Relaxed crystal structures

Ca2HgCdSe4 (I-42m), relaxed in r2SCAN:
{"group": "I-42m", "cell": {"a": 6.381, "c": 12.636}, "sites": [["Ca", "4d", 0, 0.5, 0.25], ["Hg", "2a", 0, 0, 0], ["Cd", "2b", 0, 0, 0.5], ["Se", "8i", 0.248, 0.248, 0.3837]]}
